Relaxed surfaces of FeCo6Ge (P-6m2)

Miller indices refer to the conventional cell with roughly a = 5.0 Å, c = 4.1 Å. A slab's termination, or an adsorbate's site, needn't be the most stable one. Unless it was free, the lattice is the bulk crystal's, which may come from another functional.

A (0001) slab (18 Co, 3 Fe and 3 Ge atoms, net moment 35.7 μB), relaxed in RPBE with the first 12 atoms held:
24
Lattice="5.0917 0 0 -2.5458 4.4095 0 0 0 24.4609" pbc="T T F"
Ge 0 2.94 5.618
Co 1.279 0.738 5.895
Co 3.813 0.738 5.895
Co 2.546 2.933 5.895
Fe 0 0 7.899
Co -1.263 2.21 7.863
Co 1.263 2.21 7.863
Co 0 4.398 7.863
Co 1.274 0.736 9.948
Co 3.817 0.736 9.948
Ge 0 2.94 9.948
Co 2.546 2.938 9.948
Fe 0 0 12.012
Co 2.546 0.01 12.015
Co 1.281 2.2 12.015
Co 3.81 2.2 12.015
Co 1.264 0.73 14.093
Co 3.827 0.73 14.093
Ge 0 2.94 14.057
Co 2.546 2.95 14.093
Co 2.546 0.025 16.119
Co 1.294 2.192 16.119
Co 3.797 2.192 16.119
Fe 0 0 16.222

A (0001) slab with S added as an adsorbate (54 Co, 9 Fe, 9 Ge and 1 S atoms, net moment 106.8 μB), relaxed in RPBE with the first 36 atoms held:
73
Lattice="0 8.8191 0 -7.6375 4.4095 0 0 0 24.4609" pbc="T T F"
Ge -5.092 2.94 5.618
Ge 0 2.94 5.618
Ge -2.546 7.349 5.618
Co -1.279 0.738 5.895
Co -2.546 2.933 5.895
Co -6.359 5.148 5.895
Co -3.825 5.148 5.895
Co -1.267 5.148 5.895
Co -5.092 7.342 5.895
Co 0 7.342 5.895
Co -6.371 9.557 5.895
Co -3.813 9.557 5.895
Fe 0 0 7.899
Co -3.828 2.21 7.863
Co -1.263 2.21 7.863
Co -5.092 4.398 7.863
Fe -2.546 4.41 7.899
Co 0 4.398 7.863
Co -6.374 6.62 7.863
Co -3.809 6.62 7.863
Co -1.283 6.62 7.863
Fe -5.092 8.819 7.899
Co -2.546 8.808 7.863
Co -6.355 11.029 7.863
Co -1.274 0.736 9.948
Ge -5.092 2.94 9.948
Co -2.546 2.938 9.948
Ge 0 2.94 9.948
Co -6.363 5.145 9.948
Co -3.82 5.145 9.948
Co -1.271 5.145 9.948
Co -5.092 7.347 9.948
Ge -2.546 7.349 9.948
Co 0 7.347 9.948
Co -6.366 9.555 9.948
Co -3.817 9.555 9.948
Fe -0.003 0.002 12.013
Co -3.805 2.197 12.008
Co -1.276 2.192 12.021
Co -5.092 4.417 12.015
Fe -2.538 4.403 12.013
Co -6.348 6.603 12.018
Co -3.815 6.607 12.006
Co -1.254 6.605 12.018
Co -7.629 8.82 12.006
Fe -5.082 8.816 12.013
Co -2.537 8.828 12.021
Co -6.371 11.02 12.015
Ge 0 2.944 14.048
Ge -2.55 7.347 14.048
Co -1.261 0.728 14.126
Ge -5.063 2.923 14.058
Co -2.546 2.939 14.091
Co -6.376 5.115 14.113
Co -3.807 5.134 14.069
Co -1.272 5.151 14.082
Co -5.097 7.345 14.082
Co -6.35 9.549 14.069
Co -3.818 9.554 14.091
Co -7.618 11.783 14.113
Co -1.19 2.3 16.142
Co -5.079 4.394 16.105
Co -6.289 6.568 16.107
Co -3.838 6.553 16.104
Co -1.195 6.572 16.107
Co -2.587 8.699 16.142
Co -7.595 8.866 16.104
Co -6.345 11.021 16.105
Co -3.751 2.166 16.153
Fe -2.532 4.406 16.151
Fe -5.082 8.809 16.151
Fe -0.006 0.003 16.348
S -1.633 0.943 17.781
